Relaxed structures: Fm-3m LiF(100) on I4/mmm SnF4(001)

9 cells of LiF(100) on 4 of SnF4(001), with [01-1] along [100]; the film is strained by −3.4% and −3.4% in the plane and +2.7% along its normal. The learned potential PET-MAD placed the film on the substrate, for up to three pairs of terminations. DFT then relaxed up to 6 Å on each side of the interface, with the rest of the substrate held and the rest of the film rigid, and the same atoms of each slab alone.

The interface (161 F, 81 Li and 20 Sn atoms), relaxed in r2SCAN+rVV10:
262
Lattice="8.1294 0 0 0 8.1294 0 0 0 51.2" pbc="T T F"
F 4.053 0 6.649
F 8.118 0 6.649
F 4.053 4.065 6.649
F 8.118 4.065 6.649
F 4.063 2.03 8.511
F 8.128 2.03 8.511
F 2.028 4.061 8.512
Sn 4.061 4.061 8.526
F 6.093 4.061 8.512
Sn 8.126 4.061 8.526
F 4.063 6.095 8.511
F 8.128 6.095 8.511
F 2.028 8.126 8.512
Sn 4.061 8.126 8.526
F 6.093 8.126 8.512
Sn 8.126 8.126 8.526
F 4.061 0.003 10.416
F 8.125 0.003 10.416
F 4.061 4.067 10.416
F 8.125 4.067 10.416
F 2.03 2.034 10.549
F 6.095 2.034 10.549
F 2.03 6.099 10.549
F 6.095 6.099 10.549
F 2.032 0 12.441
F 6.097 0 12.441
F 0 2.032 12.441
Sn 2.032 2.032 12.441
F 4.065 2.032 12.441
Sn 6.097 2.032 12.441
F 2.032 4.065 12.441
F 6.097 4.065 12.441
F 0 6.097 12.441
Sn 2.032 6.097 12.441
F 4.065 6.097 12.441
Sn 6.097 6.097 12.441
F 0 0 14.344
F 4.065 0 14.344
F 2.032 2.032 14.341
F 6.097 2.032 14.341
F 0 4.065 14.344
F 4.065 4.065 14.344
F 2.032 6.097 14.341
F 6.097 6.097 14.341
Sn 0 0 16.244
F 2.032 0 16.244
Sn 4.065 0 16.244
F 6.097 0 16.244
F 0 2.032 16.244
F 4.065 2.032 16.244
Sn 0 4.065 16.244
F 2.032 4.065 16.244
Sn 4.065 4.065 16.244
F 6.097 4.065 16.244
F 0 6.097 16.244
F 4.065 6.097 16.244
F 0 0 18.144
F 4.065 0 18.144
F 2.032 2.032 18.147
F 6.097 2.032 18.147
F 0 4.065 18.144
F 4.065 4.065 18.144
F 2.032 6.097 18.147
F 6.097 6.097 18.147
F 2.032 0 20.047
F 6.097 0 20.047
F 0 2.032 20.047
Sn 2.032 2.032 20.047
F 4.065 2.032 20.047
Sn 6.097 2.032 20.047
F 2.032 4.065 20.047
F 6.097 4.065 20.047
F 0 6.097 20.047
Sn 2.032 6.097 20.047
F 4.065 6.097 20.047
Sn 6.097 6.097 20.047
F 2.03 2.035 21.936
F 6.095 2.039 21.936
F 2.023 6.105 21.937
F 6.097 6.097 21.937
F 4.084 4.08 21.983
F 8.119 4.087 22.004
F 4.079 8.107 21.952
F 8.116 8.102 21.986
Sn 4.061 0.002 23.839
F 4.069 2.033 23.826
F 2.029 8.114 23.83
Sn 0.001 0.003 23.874
F 8.124 2.034 23.857
Sn 0.002 4.063 23.893
F 2.031 4.074 23.872
Sn 4.063 4.063 23.871
F 6.098 4.071 23.942
F 4.072 6.097 23.927
F 6.096 8.12 23.917
F 8.122 6.097 23.955
F 0.048 0.065 25.746
F 4.011 0.062 25.709
F 4.016 4.005 25.742
F 0.046 4.005 25.768
F 1.638 2.325 28.105
F 7.045 2.323 28.129
Li 0.275 3.688 28.137
F 1.641 5.046 28.138
Li 0.276 0.964 28.182
Li 2.996 0.966 28.233
F 4.348 2.322 28.168
Li 2.998 3.687 28.198
Li 5.693 3.685 28.241
F 7.042 5.048 28.172
F 4.349 5.052 28.222
Li 0.278 6.397 28.243
F 1.643 7.742 28.168
F 7.04 7.741 28.205
Li 5.695 0.968 28.267
Li 2.994 6.396 28.276
Li 5.696 6.395 28.301
F 4.35 7.739 28.268
F 0.281 0.978 30.216
F 2.982 0.98 30.234
F 5.703 0.982 30.246
Li 1.628 2.332 30.205
Li 4.34 2.33 30.229
Li 7.062 2.331 30.215
F 0.281 3.681 30.208
F 2.983 3.68 30.221
F 5.701 3.679 30.232
Li 1.63 5.029 30.218
Li 4.341 5.034 30.24
Li 7.059 5.031 30.226
F 0.282 6.391 30.231
Li 1.631 7.753 30.229
Li 7.058 7.752 30.238
F 2.98 6.39 30.251
F 5.704 6.389 30.264
Li 4.341 7.75 30.252
Li 0.28 0.977 32.273
Li 2.985 0.977 32.273
Li 5.7 0.977 32.274
F 1.631 2.33 32.267
F 4.342 2.33 32.269
F 7.056 2.33 32.268
Li 0.28 3.682 32.272
Li 2.985 3.682 32.273
Li 5.7 3.682 32.273
F 1.631 5.036 32.268
F 4.342 5.035 32.271
F 7.056 5.035 32.27
Li 0.28 6.392 32.273
Li 2.985 6.392 32.275
Li 5.7 6.392 32.276
F 1.631 7.75 32.269
F 4.342 7.75 32.273
F 7.056 7.75 32.271
F 0.278 0.974 34.308
F 2.988 0.974 34.308
F 5.698 0.974 34.308
Li 1.633 2.329 34.308
Li 4.343 2.329 34.308
Li 7.052 2.329 34.308
F 0.278 3.684 34.308
F 2.988 3.684 34.308
F 5.698 3.684 34.308
Li 1.633 5.039 34.308
Li 4.343 5.039 34.308
Li 7.052 5.039 34.308
F 0.278 6.394 34.308
F 2.988 6.394 34.308
F 5.698 6.394 34.308
Li 1.633 7.749 34.308
Li 4.343 7.749 34.308
Li 7.052 7.749 34.308
Li 0.278 0.974 36.344
Li 2.988 0.974 36.344
Li 5.698 0.974 36.344
F 1.633 2.329 36.344
F 4.343 2.329 36.344
F 7.052 2.329 36.344
Li 0.278 3.684 36.344
Li 2.988 3.684 36.344
Li 5.698 3.684 36.344
F 1.633 5.039 36.344
F 4.343 5.039 36.344
F 7.052 5.039 36.344
Li 0.278 6.394 36.344
Li 2.988 6.394 36.344
Li 5.698 6.394 36.344
F 1.633 7.749 36.344
F 4.343 7.749 36.344
F 7.052 7.749 36.344
F 0.278 0.974 38.38
F 2.988 0.974 38.38
F 5.698 0.974 38.38
Li 1.633 2.329 38.38
Li 4.343 2.329 38.38
Li 7.052 2.329 38.38
F 0.278 3.684 38.38
F 2.988 3.684 38.38
F 5.698 3.684 38.38
Li 1.633 5.039 38.38
Li 4.343 5.039 38.38
Li 7.052 5.039 38.38
F 0.278 6.394 38.38
F 2.988 6.394 38.38
F 5.698 6.394 38.38
Li 1.633 7.749 38.38
Li 4.343 7.749 38.38
Li 7.052 7.749 38.38
Li 0.278 0.974 40.416
Li 2.988 0.974 40.416
Li 5.698 0.974 40.416
F 1.633 2.329 40.416
F 4.343 2.329 40.416
F 7.052 2.329 40.416
Li 0.278 3.684 40.416
Li 2.988 3.684 40.416
Li 5.698 3.684 40.416
F 1.633 5.039 40.416
F 4.343 5.039 40.416
F 7.052 5.039 40.416
Li 0.278 6.394 40.416
Li 2.988 6.394 40.416
Li 5.698 6.394 40.416
F 1.633 7.749 40.416
F 4.343 7.749 40.416
F 7.052 7.749 40.416
F 0.281 0.974 42.461
F 2.991 0.974 42.461
F 5.7 0.974 42.461
Li 1.636 2.329 42.465
Li 4.346 2.329 42.465
Li 7.055 2.329 42.465
F 0.281 3.684 42.461
F 2.991 3.684 42.461
F 5.7 3.684 42.461
Li 1.636 5.039 42.465
Li 4.346 5.039 42.465
Li 7.055 5.039 42.465
F 0.281 6.394 42.461
F 2.991 6.394 42.461
F 5.7 6.394 42.461
Li 1.636 7.749 42.465
Li 4.346 7.749 42.465
Li 7.055 7.749 42.465
Li 0.281 0.972 44.451
Li 2.991 0.972 44.451
Li 5.7 0.972 44.451
F 1.637 2.329 44.533
F 4.347 2.329 44.533
F 7.057 2.329 44.533
Li 0.281 3.681 44.451
Li 2.991 3.681 44.451
Li 5.7 3.681 44.451
F 1.637 5.039 44.533
F 4.347 5.039 44.533
F 7.057 5.039 44.533
Li 0.281 6.391 44.451
Li 2.991 6.391 44.451
Li 5.7 6.391 44.451
F 1.637 7.749 44.533
F 4.347 7.749 44.533
F 7.057 7.749 44.533

The strained slab of Fm-3m LiF(100) alone (81 F and 81 Li atoms), relaxed in r2SCAN+rVV10:
162
Lattice="8.1294 0 0 0 8.1294 0 0 0 30.24" pbc="T T F"
F 7.051 2.33 6.95
F 4.341 7.75 6.95
Li 0.276 0.976 7.01
Li 2.987 0.975 7.009
Li 5.696 0.975 7.009
F 1.632 2.33 6.951
F 4.341 2.33 6.951
Li 0.276 3.685 7.01
Li 2.986 3.685 7.009
Li 5.696 3.684 7.009
F 1.631 5.04 6.951
F 4.341 5.04 6.951
F 7.051 5.04 6.951
Li 0.276 6.394 7.01
Li 2.987 6.395 7.009
Li 5.696 6.395 7.009
F 1.631 7.75 6.952
F 7.051 7.75 6.951
F 0.276 0.976 9.009
F 2.986 0.976 9.009
F 5.696 0.976 9.009
Li 1.63 2.331 8.996
Li 4.34 2.331 8.998
Li 7.05 2.331 9.002
F 0.276 3.685 9.009
F 2.986 3.686 9.009
F 5.696 3.686 9.009
Li 1.63 5.04 8.998
Li 4.34 5.04 8.996
Li 7.05 5.04 8.998
F 0.276 6.395 9.009
F 2.986 6.395 9.009
F 5.695 6.396 9.009
Li 1.63 7.75 8.995
Li 4.34 7.75 9
Li 7.05 7.751 8.997
Li 0.275 0.976 11.049
Li 2.984 0.977 11.048
Li 5.694 0.976 11.047
F 1.63 2.331 11.048
F 4.34 2.331 11.048
F 7.05 2.331 11.048
Li 0.275 3.686 11.049
Li 2.984 3.686 11.048
F 1.63 5.041 11.048
F 4.34 5.041 11.048
F 7.05 5.041 11.048
Li 0.275 6.396 11.047
Li 2.984 6.396 11.047
Li 5.694 6.396 11.045
F 1.63 7.751 11.048
F 4.34 7.751 11.047
F 7.05 7.751 11.048
Li 5.694 3.686 11.05
F 0.274 0.977 13.086
F 2.984 0.977 13.086
F 5.694 0.977 13.086
Li 1.629 2.332 13.086
Li 4.339 2.332 13.086
Li 7.048 2.332 13.086
F 0.274 3.687 13.086
F 2.984 3.687 13.086
F 5.694 3.687 13.086
Li 1.629 5.042 13.086
Li 4.339 5.042 13.086
Li 7.048 5.042 13.086
F 0.274 6.397 13.086
F 2.984 6.397 13.086
F 5.694 6.397 13.086
Li 1.629 7.752 13.086
Li 4.339 7.752 13.086
Li 7.048 7.752 13.086
Li 0.274 0.977 15.122
Li 2.984 0.977 15.122
Li 5.694 0.977 15.122
F 1.629 2.332 15.122
F 4.339 2.332 15.122
F 7.048 2.332 15.122
Li 0.274 3.687 15.122
Li 2.984 3.687 15.122
Li 5.694 3.687 15.122
F 1.629 5.042 15.122
F 4.339 5.042 15.122
F 7.048 5.042 15.122
Li 0.274 6.397 15.122
Li 2.984 6.397 15.122
Li 5.694 6.397 15.122
F 1.629 7.752 15.122
F 4.339 7.752 15.122
F 7.048 7.752 15.122
F 0.274 0.977 17.158
F 2.984 0.977 17.158
F 5.694 0.977 17.158
Li 1.629 2.332 17.158
Li 4.339 2.332 17.158
Li 7.048 2.332 17.158
F 0.274 3.687 17.158
F 2.984 3.687 17.158
F 5.694 3.687 17.158
Li 1.629 5.042 17.158
Li 4.339 5.042 17.158
Li 7.048 5.042 17.158
F 0.274 6.397 17.158
F 2.984 6.397 17.158
F 5.694 6.397 17.158
Li 1.629 7.752 17.158
Li 4.339 7.752 17.158
Li 7.048 7.752 17.158
Li 0.274 0.977 19.194
Li 2.984 0.977 19.194
Li 5.694 0.977 19.194
F 1.629 2.332 19.194
F 4.339 2.332 19.194
F 7.048 2.332 19.194
Li 0.274 3.687 19.194
Li 2.984 3.687 19.194
Li 5.694 3.687 19.194
F 1.629 5.042 19.194
F 4.339 5.042 19.194
F 7.048 5.042 19.194
Li 0.274 6.397 19.194
Li 2.984 6.397 19.194
Li 5.694 6.397 19.194
F 1.629 7.752 19.194
F 4.339 7.752 19.194
F 7.048 7.752 19.194
F 0.277 0.977 21.239
F 2.987 0.977 21.239
F 5.696 0.977 21.239
Li 1.632 2.332 21.243
Li 4.341 2.332 21.243
Li 7.051 2.332 21.243
F 0.277 3.687 21.239
F 2.987 3.687 21.239
F 5.696 3.687 21.239
Li 1.632 5.042 21.243
Li 4.341 5.042 21.243
Li 7.051 5.042 21.243
F 0.277 6.396 21.239
F 2.987 6.396 21.239
F 5.696 6.396 21.239
Li 1.632 7.752 21.243
Li 4.341 7.752 21.243
Li 7.051 7.752 21.243
Li 0.277 0.974 23.229
Li 2.987 0.974 23.229
Li 5.696 0.974 23.229
Li 0.277 3.684 23.229
Li 2.987 3.684 23.229
Li 5.696 3.684 23.229
Li 0.277 6.394 23.229
Li 2.987 6.394 23.229
Li 5.696 6.394 23.229
F 1.633 2.332 23.311
F 4.343 2.332 23.311
F 7.053 2.332 23.311
F 1.633 5.042 23.311
F 4.343 5.042 23.311
F 7.053 5.042 23.311
F 1.633 7.751 23.311
F 4.343 7.751 23.311
F 7.053 7.751 23.311
